Relaxed surfaces of ScVO3 (R-3)

Miller indices refer to the conventional cell with roughly a = 5.2 Å, c = 13.8 Å. A slab's termination, or an adsorbate's site, needn't be the most stable one. Unless it was free, the lattice is the bulk crystal's, which may come from another functional.

A (01-12) slab (36 O, 12 Sc and 12 V atoms), relaxed in r2SCAN:
60
Lattice="5.1785 0 0 0 11.1101 0 0 0 24.8003" pbc="T T F"
O 4.394 2.875 7.531
O 4.394 8.43 7.531
O 3.468 0.156 7.618
O 3.468 5.711 7.618
Sc 2.705 3.802 7.871
Sc 2.705 9.357 7.871
V 5.035 1.105 7.972
V 5.035 6.661 7.972
O 1.005 5.084 8.468
O 1.005 10.639 8.468
O 1.568 2.205 8.565
O 1.568 7.76 8.565
V 2.547 0.659 9.316
V 2.547 6.214 9.316
Sc 0.042 3.537 9.412
Sc 0.042 9.092 9.412
O 4.368 1.507 9.773
O 3.323 4.276 9.789
O 4.368 7.062 9.773
O 3.323 9.831 9.789
O 1.834 0.508 11.191
O 1.834 6.063 11.191
O 0.834 3.329 11.295
O 0.834 8.884 11.295
Sc 0.001 1.311 11.59
Sc 0.001 6.866 11.59
V 2.585 4.198 11.659
V 2.585 9.753 11.659
O 3.636 2.649 12.395
O 4.132 5.32 12.406
O 3.636 8.204 12.395
O 4.132 10.875 12.406
V 0.004 3.771 13.141
V 0.004 9.326 13.141
Sc 2.589 1.103 13.21
Sc 2.589 6.658 13.21
O 1.756 4.64 13.506
O 1.756 10.195 13.506
O 0.756 1.906 13.609
O 0.756 7.461 13.609
O 3.4 0.907 15.027
O 4.445 3.693 15.011
O 3.4 6.462 15.027
O 4.445 9.248 15.011
Sc 2.547 4.432 15.389
Sc 2.547 9.987 15.389
V 0.043 1.754 15.485
V 0.043 7.309 15.485
O 1.021 0.209 16.235
O 1.021 5.764 16.235
O 1.584 2.885 16.332
O 1.584 8.44 16.332
V 2.733 1.308 16.828
V 2.733 6.863 16.828
Sc 5.063 4.167 16.929
Sc 5.063 9.722 16.929
O 4.299 2.258 17.182
O 4.299 7.813 17.182
O 3.374 5.094 17.27
O 3.374 10.649 17.27

A (0001) slab (24 O, 8 Sc and 8 V atoms), relaxed in r2SCAN:
40
Lattice="5.1785 0 0 -2.5892 4.4847 0 0 0 33.2045" pbc="T T F"
V 0 2.99 7.957
O -0.783 1.446 8.403
O 1.729 3.084 8.403
O -0.945 4.44 8.403
Sc 2.589 1.495 9.308
Sc 0 0 9.807
O 3.362 0.122 10.792
O 1.014 1.512 10.792
O 3.391 2.851 10.792
V 0 2.99 11.72
V 2.589 1.495 12.155
O -0.825 1.676 13.072
O 1.55 2.932 13.072
O -0.725 4.361 13.072
Sc 0 0 13.885
Sc 0 2.99 14.639
O 3.626 0.049 15.462
O 0.818 1.32 15.462
O 3.323 3.116 15.462
V 2.589 1.495 16.393
V 0 0 16.811
O 1.771 0.175 17.742
O 4.141 1.446 17.742
O 1.856 2.863 17.742
Sc 0 2.99 18.565
Sc 2.589 1.495 19.319
O 0.725 1.619 20.133
O -1.55 3.048 20.133
O 0.825 4.303 20.133
V 0 0 21.05
V 0 2.99 21.485
O -0.773 1.373 22.412
O 1.787 3.129 22.412
O -1.014 4.468 22.412
Sc 2.589 1.495 23.397
Sc 0 0 23.896
O 3.372 0.049 24.802
O 0.945 1.54 24.802
O 3.45 2.896 24.802
V 0 2.99 25.247

A (11-20) slab (48 O, 16 Sc and 16 V atoms), relaxed in r2SCAN:
80
Lattice="8.9694 0 0 -2.9898 9.3637 0 0 0 24.7383" pbc="T T F"
O -0.124 3.407 7.555
O 2.866 8.089 7.555
O 3.25 3.485 7.73
O 6.24 8.167 7.73
O 5.952 3.393 7.82
O -0.028 8.075 7.82
V 7.521 2.76 8.445
Sc 1.514 4.237 8.442
V 1.542 7.442 8.445
Sc 4.504 8.919 8.442
Sc 1.496 0.227 8.541
Sc 4.486 4.908 8.541
V 4.517 2.191 8.591
V -1.463 6.873 8.591
O -0.208 1.186 9.073
O 6.138 1.16 9.096
O 0.159 5.842 9.096
O 2.781 5.867 9.073
O 3.073 1.204 9.467
O 6.063 5.886 9.467
O 4.479 3.523 10.071
O -1.501 8.205 10.071
O 7.665 3.421 10.222
O 1.685 8.102 10.222
O 1.394 3.469 10.272
O 4.384 8.15 10.272
Sc 6.069 0.355 11.025
V 0.022 2.125 11.047
Sc 0.089 5.036 11.025
V 3.011 6.807 11.047
V 2.983 2.531 11.136
Sc 6.044 4.361 11.115
V 5.973 7.213 11.136
Sc 0.065 9.043 11.115
O 1.619 1.147 11.805
O 4.386 1.194 11.822
O 4.608 5.829 11.805
O -1.593 5.876 11.822
O 7.527 1.196 12.113
O 1.547 5.877 12.113
O -0.052 3.486 12.625
O 2.937 8.168 12.625
O 3.088 3.488 12.916
O 5.856 3.535 12.933
O -0.124 8.217 12.933
O 6.078 8.17 12.916
Sc 1.43 0.321 13.623
V 4.491 2.15 13.602
Sc 4.42 5.003 13.623
V -1.488 6.832 13.602
V 7.453 2.557 13.692
Sc 1.405 4.327 13.713
V 1.473 7.239 13.692
Sc 4.395 9.009 13.713
O 6.08 1.213 14.466
O -0.19 1.261 14.517
O 0.101 5.895 14.466
O 2.8 5.943 14.517
O 2.996 1.159 14.667
O 5.985 5.841 14.667
O 4.401 3.478 15.272
O -1.578 8.159 15.272
O 1.336 3.522 15.642
O 4.326 8.203 15.642
O 7.683 3.496 15.665
O 1.703 8.178 15.665
V 2.958 2.491 16.148
V 5.948 7.173 16.148
Sc 5.979 4.455 16.198
Sc -0.001 9.137 16.198
Sc 5.96 0.445 16.296
V -0.047 1.921 16.293
Sc -0.019 5.127 16.296
V 2.943 6.603 16.293
O 1.522 1.289 16.918
O 4.512 5.97 16.918
O 4.225 1.197 17.008
O -1.755 5.879 17.008
O 7.598 1.275 17.184
O 1.619 5.957 17.184

A (2-1-13) slab (60 O, 20 Sc and 20 V atoms), relaxed in r2SCAN:
100
Lattice="8.9694 0 0 -2.9898 10.7003 0 0 0 25.875" pbc="T T F"
O 6.072 0.413 8.145
O 1.551 3.376 8.129
O 4.577 5.763 8.145
O 0.056 8.726 8.129
O 0.434 0.579 8.211
O -1.061 5.929 8.211
O 3.031 0.51 8.385
Sc 5.753 2.307 8.388
O 1.536 5.86 8.385
Sc 4.258 7.658 8.388
V 0.042 4.417 8.475
V -1.453 9.767 8.475
O 7.569 3.034 8.646
V 2.968 4.696 8.585
O 6.074 8.384 8.646
V 1.474 10.046 8.585
O 4.032 3.035 8.848
O 2.537 8.385 8.848
Sc 1.839 1.787 9.288
Sc 0.344 7.138 9.288
Sc 7.838 0.688 9.362
Sc 6.344 6.038 9.362
O -0.055 4.611 10.353
O -1.55 9.961 10.353
O 6.101 1.835 10.51
O 4.606 7.185 10.51
O 5.893 4.497 10.579
O 3.105 4.689 10.581
O 4.398 9.847 10.579
O 1.61 10.039 10.581
O -0.077 1.822 10.764
V 4.393 3.116 10.752
V 7.526 3.314 10.762
O -1.572 7.172 10.764
V 2.898 8.466 10.752
V 6.031 8.665 10.762
O 2.952 1.845 11.081
O 1.457 7.195 11.081
Sc 1.43 5.12 11.642
Sc -0.065 10.47 11.642
Sc 5.959 0.31 11.929
Sc 4.464 5.66 11.929
O 4.438 3.597 12.68
O 2.943 8.947 12.68
V 0.035 1.849 12.754
O 7.618 3.324 12.795
O 1.4 3.433 12.817
V -1.46 7.199 12.754
O 6.124 8.674 12.795
O -0.094 8.783 12.817
O 1.589 0.664 13.058
O 4.341 0.773 13.08
V 2.955 2.248 13.121
O 0.094 6.014 13.058
O 2.846 6.123 13.08
V 1.46 7.598 13.121
O 7.521 0.5 13.195
O 6.026 5.85 13.195
Sc 6 3.787 13.946
Sc 4.505 9.137 13.946
Sc 0.065 4.327 14.233
Sc -1.43 9.678 14.233
O 0.038 2.252 14.794
O -1.457 7.602 14.794
V 4.433 0.783 15.112
V 7.566 0.981 15.122
O 3.067 2.275 15.111
V 2.938 6.133 15.112
V 6.071 6.331 15.123
O 1.572 7.625 15.111
O 7.359 4.758 15.294
O 4.572 4.95 15.296
O 5.864 10.108 15.294
O 3.077 10.3 15.296
O 5.858 2.262 15.365
O 4.363 7.612 15.365
O 1.55 4.836 15.522
O 0.055 10.187 15.522
Sc 4.121 3.409 16.513
Sc 2.626 8.759 16.513
Sc 1.151 2.31 16.587
Sc -0.344 7.66 16.587
O 7.927 1.062 17.027
O 6.432 6.412 17.027
O 4.39 1.063 17.229
O 2.895 6.413 17.229
V 7.496 4.752 17.29
V 6.001 10.102 17.29
V 1.453 5.03 17.4
V -0.042 10.381 17.4
Sc 6.206 1.79 17.487
O -0.041 3.587 17.49
Sc 4.711 7.14 17.487
O -1.536 8.937 17.49
O 1.438 0.721 17.746
O 2.555 3.518 17.664
O 5.887 3.684 17.73
O -0.056 6.072 17.746
O 1.061 8.868 17.664
O 4.392 9.034 17.73
